Relaxed structures: amorphous In59Sn18Zn18Ga5 oxide

A learned potential made each cell by melting and quenching, and DFT then relaxed it at 0 K.

A cell of the glass, with its volume free (Ga2In24O60Sn7Zn7), relaxed in r2SCAN+rVV10:
100
Lattice="10.8344 0 0 0 10.8344 0 0 0 10.8344" pbc="T T T"
O 1.155 1.354 0.44
O 8.352 7.184 0.371
O 6.348 0.174 0.517
O 4.068 2.145 0.535
O 9.249 1.743 0.625
Zn 4.356 7.208 0.605
O 0.687 4.703 0.8
O 4.033 5.292 0.818
In 7.311 5.392 0.968
In 7.456 9.032 0.968
In 10.558 10.693 0.967
In 10.13 6.274 1.063
Sn 2.821 0.678 1.311
O 6.233 3.526 1.276
O 0.903 7.74 1.508
Sn 5.723 1.66 1.713
O 3.84 8.536 1.947
O 8.904 4.513 2.016
O 6.025 6.427 2.186
O 1.561 10.279 2.327
O 9.317 9.804 2.363
In 8.875 2.521 2.536
In 1.445 4.421 2.649
O 4.338 0.587 2.657
O 0.179 2.515 2.842
In 4.491 5.14 2.93
O 3.187 3.452 2.994
O 9.022 6.815 3.034
O 6.751 9.251 2.985
O 7.176 1.357 3.127
Sn 2.225 8.316 3.056
Zn 4.872 9.643 3.226
O 2.561 6.243 3.39
Zn 10.067 8.319 3.445
In 6.855 7.325 3.849
In 8.247 10.488 4.064
O 5.652 3.687 4.242
In 9.143 5.011 4.215
O 0.356 4.967 4.404
Sn 0.754 1.679 4.507
O 0.85 8.217 4.5
Zn 3.906 2.635 4.639
O 8.598 3.024 4.618
O 2.588 1.164 4.675
O 4.917 6.502 4.71
O 3.669 9.176 4.716
O 10.275 0.271 4.909
Ga 6.792 2.36 5.122
O 7.5 5.859 5.186
O 8.985 8.755 5.161
In 1.9 5.822 5.485
O 5.142 1.371 5.712
O 6.448 8.536 5.711
O 7.76 0.783 5.809
O 3.296 4.175 5.941
In 5.425 4.919 6.049
In 3.451 0.035 6.215
O 0.451 2.582 6.231
Sn 4.523 7.922 6.181
In 0.068 9.324 6.161
In 8.319 7.213 6.529
O 2.74 7.196 6.742
In 9.619 1.471 6.852
O 6.554 3.364 6.855
In 7.212 9.98 7.047
O 1.564 10.36 7.118
O 8.817 5.326 7.395
O 10.32 7.576 7.367
O 5.272 6.494 7.529
O 4.536 9.485 7.492
In 2.232 3.232 7.588
O 1.274 5.162 7.632
O 9.433 10.294 7.562
Zn 5.368 1.899 7.753
O 3.408 1.443 7.918
O 7.704 8.21 8.271
Sn 10.45 5.759 8.447
Zn 3.175 6.185 8.441
O 6.38 0.235 8.552
O 8.794 2.198 8.579
In 7.687 3.981 8.592
O 0.817 2.281 8.842
O 3.63 4.311 8.881
In 1.766 0.418 9.029
Zn 6.349 7.05 9.101
In 9.632 8.813 9.103
O 6.154 2.659 9.496
In 4.931 9.923 9.565
O 9.495 4.619 9.867
O 6.457 5.26 9.878
O 10.825 7.085 9.927
O 3.064 7.51 9.886
In 7.744 1.059 9.973
O 0.607 9.671 10.049
Sn 4.796 3.883 10.443
O 3.178 10.46 10.443
O 5.806 8.302 10.533
O 8.784 10.066 10.515
In 10.757 3.029 10.558
Ga 1.502 8.084 10.568

A cell of the glass, with its volume free (Ga2In24O60Sn7Zn7), relaxed in r2SCAN+rVV10:
100
Lattice="10.7974 0 0 0 10.7974 0 0 0 10.7974" pbc="T T T"
O 10.491 9.589 0.096
In 9.56 5.475 0.23
O 7.758 8.954 0.162
O 7.487 1.129 0.279
O 2.757 8.577 0.462
O 5.148 10.487 0.477
Ga 5.8 4.618 1.112
O 0.315 6.737 1.079
Zn 6.477 7.479 1.208
In 4.069 1.231 1.282
O 10.539 1.535 1.43
In 8.698 2.604 1.361
O 4.408 3.389 1.42
O 8.224 6.64 1.475
In 9.592 8.342 1.536
O 2.163 0.425 1.733
In 6.712 10.569 1.886
O 1.88 3.693 1.976
O 9.799 4.346 2.007
O 5.16 6.05 2.098
O 7.11 3.892 2.165
Sn 2.085 9.027 2.299
O 5.889 8.614 2.672
O 8.346 9.594 2.714
In 0.816 5.355 2.845
O 2.533 7.024 2.816
O 5.256 1.044 3.007
O 7.986 1.446 3.016
Sn 0.987 1.919 2.975
O 0.258 9.012 3.007
In 3.702 3.9 3.307
In 8.335 5.447 3.303
Sn 4.441 7.445 3.429
O 3.512 9.39 3.615
O 10.174 6.425 3.784
In 9.255 0.157 4.034
In 6.649 2.678 4.013
O 2.734 2.118 4.172
O 0.231 3.382 4.331
Zn 7.215 8.658 4.263
O 0.386 0.631 4.382
O 7.166 6.76 4.471
O 5.236 4.135 4.613
O 2.449 4.909 4.631
In 4.189 0.262 4.796
In 10.673 8.033 4.935
O 8.006 4.114 4.964
O 8.905 9.202 5.208
O 4.443 7.068 5.377
O 5.971 9.803 5.511
O 5.604 1.721 5.676
O 1.773 7.819 5.74
Sn 1.686 3.226 5.768
Zn 9.44 3.196 5.814
O 8.614 1.284 5.875
Zn 7.499 5.884 6.128
Sn 2.769 6.194 6.182
O 9.532 6.756 6.477
O 3.021 10.655 6.51
In 5.19 3.583 6.673
Zn 5.278 8.414 6.669
O 1.178 5.006 6.815
In 6.759 0.532 6.926
O 0.324 2.355 6.972
O 3.233 2.757 6.963
O 10.769 9.406 7.036
In 10.154 0.521 7.073
In 8.733 8.537 7.181
O 3.938 5.214 7.461
In 1.996 9.062 7.477
O 6.506 5.067 7.6
O 6.866 7.704 7.603
O 9.257 4.181 7.716
Sn 10.534 5.907 7.989
O 3.947 7.929 8.108
O 8.234 10.338 8.068
In 3.347 1.122 8.23
O 6.64 2.443 8.201
O 1.175 7.307 8.472
O 5.252 10.789 8.455
Ga 7.558 3.982 8.785
Sn 4.959 6.086 8.937
In 10.593 3.027 9.026
O 10.182 0.987 9.184
O 2.386 10.323 9.232
O 9.086 6.653 9.307
Zn 7.458 7.721 9.49
O 0.485 4.937 9.709
Zn 6.002 1.348 9.773
O 1.597 2.277 9.812
In 4.313 9.28 9.817
O 4.158 2.067 10.04
O 6.171 4.804 10.105
In 8.761 10.55 10.101
O 8.764 3.607 10.227
O 3.391 5.599 10.231
O 5.584 7.535 10.205
In 1.759 6.928 10.406
In 0.966 0.411 10.655
In 2.789 3.692 10.676

A cell of the glass, with its volume free (Ga2In24O63Sn8Zn8), relaxed in r2SCAN+rVV10:
105
Lattice="11.0459 0 0 0 11.0459 0 0 0 11.0459" pbc="T T T"
Zn 5.943 8.723 0.229
In 8.592 11.015 0.184
O 1.488 9.46 0.272
O 10.596 0.458 0.378
O 4.015 0.721 0.354
Zn 2.885 2.435 0.359
O 7.518 7.708 0.385
In 7.933 3.928 0.563
O 0.841 4.475 0.6
Zn 1.232 7.474 0.648
O 5.976 3.439 0.735
Ga 3.234 9.993 0.841
O 10.309 7.242 1.007
In 5.871 1.389 1.227
Zn 10.271 5.313 1.509
O 9.686 3.229 1.555
O 3.569 3.755 1.591
O 5.182 6.074 1.587
O 4.578 8.94 1.657
O 7.845 1.107 1.879
O 8.954 9.71 1.996
In 0.247 10.377 1.991
O 8.182 5.453 2.141
In 8.47 7.65 2.332
O 2.129 6.732 2.374
O 2.389 10.767 2.364
Zn 5.232 4.333 2.491
In 1.938 4.566 2.569
Sn 4.03 7.291 2.647
O 5.664 0.453 3.101
O 1.317 2.483 3.069
Sn 7.583 10.642 3.216
O 10.261 0.655 3.35
Sn 10.384 2.661 3.317
O 11.031 4.768 3.369
O 6.912 8.708 3.497
O 0.147 9.064 3.65
In 3.86 10.771 3.824
O 6.271 3.69 3.882
O 3.471 8.657 4.032
In 7.864 5.044 4.166
O 4.742 6.378 4.308
O 9.139 6.854 4.266
O 8.989 3.325 4.533
Ga 1.713 8.582 4.464
O 2.996 4.218 4.571
Zn 10.908 6.031 4.761
In 1.981 2.412 5.049
O 8.253 0.057 5.102
In 10.731 10.614 5.111
In 5.749 7.982 5.229
O 3.741 1.37 5.263
In 5.14 2.922 5.35
O 1.502 6.994 5.398
O 1.85 10.275 5.393
O 5.048 10.047 5.459
O 0.068 1.6 5.7
Zn 8.435 1.994 5.731
O 7.108 6.008 5.931
In 3.336 5.745 5.985
In 8.764 7.412 6.302
O 6.553 1.752 6.415
O 7.295 8.82 6.423
O 10.333 8.978 6.589
Sn 6.66 10.709 6.557
O 10.297 5.937 6.677
In 3.309 10.344 6.919
O 4.732 4.238 6.982
O 4.766 7.117 6.997
O 1.935 2.961 7.105
O 9.268 2.738 7.379
In 0.78 7.408 7.442
Sn 0.166 2.206 7.665
Sn 6.212 5.8 7.775
O 2.326 5.983 7.889
O 2.279 8.827 7.935
O 5.305 10.124 7.935
O 7.948 0.186 8.039
In 9.589 10.061 8.18
In 3.715 2.75 8.253
In 9.346 4.886 8.313
O 0.106 0.352 8.381
O 7.303 4.274 8.407
O 8.169 6.853 8.383
O 3.212 0.682 8.472
In 7.471 2.207 8.559
In 3.65 7.601 8.935
O 11.026 3.725 9.025
O 5.501 1.954 9.199
O 10.951 6.821 9.296
O 5.308 6.317 9.492
Sn 4.878 0.071 9.584
In 1.448 5.157 9.697
O 3.217 3.873 9.878
O 9.347 9.31 10.019
Zn 1.048 10.965 10.074
O 4.201 9.283 10.233
O 1.511 1.781 10.32
O 8.595 2.163 10.35
Sn 9.129 7.286 10.27
O 9.088 5.215 10.47
O 2.713 6.636 10.638
In 10.763 2.595 10.934
O 6.495 10.752 10.889
In 4.415 5.137 10.968

A cell of the glass, with its volume free (Ga2In24O60Sn7Zn7), relaxed in r2SCAN+rVV10:
100
Lattice="10.8722 0 0 0 10.8722 0 0 0 10.8722" pbc="T T T"
O 4.759 1.219 0.344
Zn 1.668 6.886 0.261
Sn 7.777 5.064 0.375
Zn 4.717 10.156 0.382
In 0.365 3.15 0.484
O 8.228 9.266 0.533
In 1.193 10.355 0.583
O 0.599 8.417 0.729
O 8.113 1.527 0.754
Zn 3.14 4.166 0.844
O 2.372 2.283 0.981
Sn 6.293 2.299 1.034
Zn 9.324 10.833 0.965
O 1.369 5.052 1.198
O 9.271 6.081 1.244
O 6.308 6.195 1.216
O 3.227 7.294 1.563
O 5.505 8.966 1.702
O 3.065 10.356 1.742
Ga 3.453 1.257 2.102
O 7.367 3.749 2.096
O 10.827 10.866 2.178
O 10.426 3.237 2.434
O 4.036 4.568 2.483
In 7.405 9.084 2.527
O 5.111 2.009 2.745
Zn 6.15 5.292 2.948
O 7.546 0.296 3
In 8.768 2.071 2.98
In 9.837 5.29 3.039
In 2.374 5.879 2.971
In 3.876 8.818 2.996
O 9.29 8.52 3.297
O 2.584 1.616 3.75
O 0.536 6.492 3.816
In 10.668 9.951 4.024
O 8.026 5.727 4.101
In 3.928 3.371 4.244
In 6.123 0.974 4.342
O 10.123 1.181 4.427
In 0.741 2.645 4.38
O 3.514 7.221 4.376
O 6.743 8.467 4.462
O 4.55 10.259 4.492
O 2.074 4.352 4.597
O 5.385 4.787 4.719
O 1.916 9.672 4.68
O 7.692 2.442 4.802
O 10.175 4.171 4.943
In 8.572 7.642 5.066
Sn 3.052 0.471 5.535
O 4.59 1.887 5.586
In 7.44 4.355 5.706
Sn 0.5 5.615 5.686
Sn 4.432 6.198 5.923
Ga 2.32 8.314 5.905
O 9.672 9.797 5.919
In 8.911 0.896 6.134
In 5.804 9.25 6.124
O 6.874 0.217 6.204
O 1.556 1.622 6.194
O 6.38 6.447 6.297
O 10.184 7.174 6.32
O 2.071 6.592 6.461
O 4.128 8.117 6.779
O 4.145 10.661 7.25
O 3.85 4.93 7.294
O 8.529 5.304 7.289
O 6.594 3.382 7.39
O 0.689 4.53 7.4
O 1.665 9.21 7.432
In 5.758 1.461 7.523
Zn 10.538 8.878 7.466
O 7.224 8.62 7.603
O 9.71 2.012 7.672
Zn 0.745 2.514 7.681
Sn 7.299 6.69 8.042
O 4.286 2.383 8.576
In 2.272 5.626 8.55
Sn 3.39 9.208 8.561
In 9.992 5.058 8.706
In 5.209 4.231 8.775
O 7.19 0.761 9.012
O 9.537 9.078 9.092
O 5.799 6.223 9.191
O 1.363 3.069 9.448
In 7.466 9.641 9.414
O 0.482 6.355 9.545
In 8.882 1.847 9.567
O 3.02 7.5 9.565
O 8.414 6.392 9.728
O 5.22 9.134 9.688
In 2.935 1.743 9.846
O 2.616 10.563 9.893
O 3.665 4.983 10.127
O 9.363 3.813 10.302
O 6.501 3.662 10.436
O 10.605 1.053 10.64
In 9.76 7.748 10.736
In 4.741 6.992 10.868

A cell of the glass, with its volume free (Ga2In24O60Sn7Zn7), relaxed in r2SCAN+rVV10:
100
Lattice="10.9404 0 0 0 10.9404 0 0 0 10.9404" pbc="T T T"
Sn 1.553 6.06 0.148
O 8.512 7.04 0.207
O 5.901 9.42 0.179
O 1.947 2.229 0.311
O 1.104 10.118 0.701
O 5.488 6.739 0.808
In 9.448 5.362 0.969
O 2.763 7.659 1.185
In 9.805 10.746 1.157
O 7 1.847 1.338
O 4.716 4.093 1.383
In 7.098 8.052 1.375
O 4.107 0.411 1.511
O 0.213 6.744 1.592
Zn 2.812 3.184 1.725
Sn 6.067 10.92 1.756
O 2.233 5.062 1.863
O 7.87 10.05 1.937
Sn 1.191 8.65 2.124
In 4.071 6.038 2.255
O 10.254 9.156 2.41
O 10.105 1.309 2.644
In 5.935 3.038 2.696
O 9.775 4.714 2.945
O 5.339 9.243 2.954
Zn 0.95 0.963 3.107
O 2.3 2.224 3.324
O 7.701 7.477 3.304
Zn 3.752 10.427 3.361
O 6.111 1.086 3.481
In 0.708 5.705 3.481
O 1.81 10.174 3.465
Zn 8.758 9.288 3.635
In 9.028 2.714 3.695
O 1.718 7.586 3.832
O 7.355 4.115 3.868
O 5.002 6.506 3.989
O 4.564 3.544 4.189
Ga 6.099 8.186 4.416
In 8.522 5.882 4.708
Ga 3.43 2.197 4.786
O 2.154 4.997 4.778
O 4.125 0.464 5.016
O 10.032 9.327 5.114
O 7.191 9.794 5.053
O 8.031 1.591 5.272
In 1.098 9.097 5.282
Sn 6.168 0.58 5.437
O 10.342 2.853 5.364
In 3.355 6.633 5.368
O 10.523 5.928 5.492
In 5.892 4.229 5.636
O 7.392 7.33 5.809
O 4.738 8.31 5.856
In 0.956 3.997 6.174
O 2.52 2.598 6.338
O 5.702 2.33 6.427
O 7.786 4.699 6.479
In 8.648 9.171 6.585
O 2.035 10.392 6.569
O 2.101 7.745 6.663
Sn 9.188 2.048 6.829
O 4.617 5.539 6.751
In 5.988 7.131 7.323
O 5.588 10.74 7.332
In 3.731 9.516 7.38
O 8.85 0.203 7.523
In 0.448 6.74 7.503
In 1.731 1.161 7.592
O 0.021 2.537 7.906
O 1.568 5.024 7.884
O 10.381 8.593 7.87
In 5.142 1.838 8.327
Zn 3.452 4.896 8.295
O 8.218 2.858 8.412
O 7.724 8.441 8.354
Sn 8.043 4.835 8.487
O 9.574 6.039 8.558
O 5.031 8.37 8.649
O 3.353 1.092 8.873
O 6.522 5.958 8.965
Zn 9.859 0.048 9.099
O 4.808 3.724 9.089
In 6.524 9.931 9.132
O 0.796 0.296 9.256
Sn 9.367 7.854 9.519
O 2.989 9.484 9.616
O 6.395 0.941 9.741
Zn 1.074 9.297 9.684
O 0.566 7.413 9.859
In 0.368 2.642 10.042
O 3.327 5.992 10.057
O 9.19 9.675 10.341
In 7.801 2.242 10.458
In 5.52 4.962 10.557
In 4.189 8.052 10.552
O 9.685 1.452 10.658
O 7.851 4.346 10.671
In 2.783 0.373 10.785
O 0.12 4.597 10.767

A cell of the glass, with its volume free (Ga2In24O63Sn8Zn8), relaxed in r2SCAN+rVV10:
105
Lattice="11.1171 0 0 0 11.1171 0 0 0 11.1171" pbc="T T T"
O 3.135 3.405 0.042
In 6 10.097 0.111
Zn 1.364 2.337 0.306
O 7.586 6.942 0.441
O 2.038 9.048 0.361
O 5.055 5.692 0.506
O 0.932 0.362 0.674
Sn 4.792 2.291 0.705
In 2.978 5.549 0.849
O 6.156 0.783 1.1
O 9.575 4.386 1.125
Ga 10.657 5.996 1.251
O 9.717 9.755 1.273
In 7.533 4.894 1.382
Sn 2.691 10.605 1.512
O 9.161 1.683 1.587
O 3.304 1.451 1.76
O 6.117 3.303 1.766
O 6.334 9.007 1.777
O 1.17 5.5 1.86
O 3.356 7.372 1.88
In 8.402 8.317 1.977
O 0.787 2.879 2.094
In 5.378 7.167 2.081
In 10.611 0.213 2.426
O 9.561 6.677 2.537
In 7.195 1.59 2.75
O 3.597 4.452 2.718
Sn 10.034 3.22 2.828
O 6.56 5.729 2.971
O 4.061 10.365 3.022
O 1.444 10.735 3.212
Sn 1.764 4.121 3.439
O 8.145 3.432 3.486
Zn 5.357 4.167 3.548
O 0.839 7.886 3.555
Zn 5.767 9.571 3.723
In 3.624 1.18 3.893
In 2.9 7.354 3.916
O 7.644 8.227 3.865
O 10.453 1.649 3.951
O 7.341 0.016 4.131
O 10.938 4.489 4.134
O 5.507 2.125 4.191
O 4.96 7.653 4.182
O 10.049 10.213 4.254
In 10.539 6.572 4.383
O 2.292 2.596 4.66
Sn 0.781 9.507 4.728
O 2.055 5.663 4.831
Zn 6.666 6.759 4.808
In 8.305 9.527 5.247
O 6.03 4.871 5.423
O 8.808 5.87 5.386
In 7.937 3.937 5.523
O 2.575 8.838 5.462
O 5.604 10.035 5.69
In 10.038 0.97 5.795
In 6.321 0.977 5.883
O 3.591 0.661 6.029
O 10.75 8.193 5.995
O 8.21 1.967 6.171
Ga 3.827 9.935 6.153
O 0.709 10.783 6.414
Zn 1.377 5.137 6.482
O 7.366 8.084 6.505
Zn 4.752 4.231 6.636
In 2.042 1.953 6.686
O 0.025 2.41 6.873
O 9.128 10.48 6.994
O 2.877 4.078 7.101
O 5.681 2.533 7.299
In 8.71 6.56 7.308
O 8.294 4.363 7.708
O 11.084 5.334 7.738
Sn 10.871 9.406 7.66
O 6.459 0.015 8.047
O 4.096 9.763 8.003
In 6.246 8.942 8.055
In 10.177 3.447 8.333
O 9.868 7.803 8.532
In 4.527 0.756 8.646
O 2.784 1.844 8.658
O 5.206 4.829 8.677
Sn 6.807 3.324 8.837
O 7.311 7.031 8.792
O 1.313 8.587 8.788
In 8.429 0.102 8.894
In 3.228 3.942 9.159
O 8.499 2.144 9.342
In 0.574 6.642 9.256
O 10.409 10.523 9.305
In 3.198 8.887 9.726
O 5.117 8.06 9.826
O 5.425 2.226 9.924
O 2.392 5.833 9.879
O 7.586 9.593 9.942
Sn 6.057 6.187 10.029
O 0.014 3.108 10.138
Zn 8.647 7.838 10.124
O 7.306 4.522 10.376
O 4.056 10.705 10.678
O 10.617 7.215 10.969
In 0.099 9.584 10.968
Zn 9.508 2.621 11.055
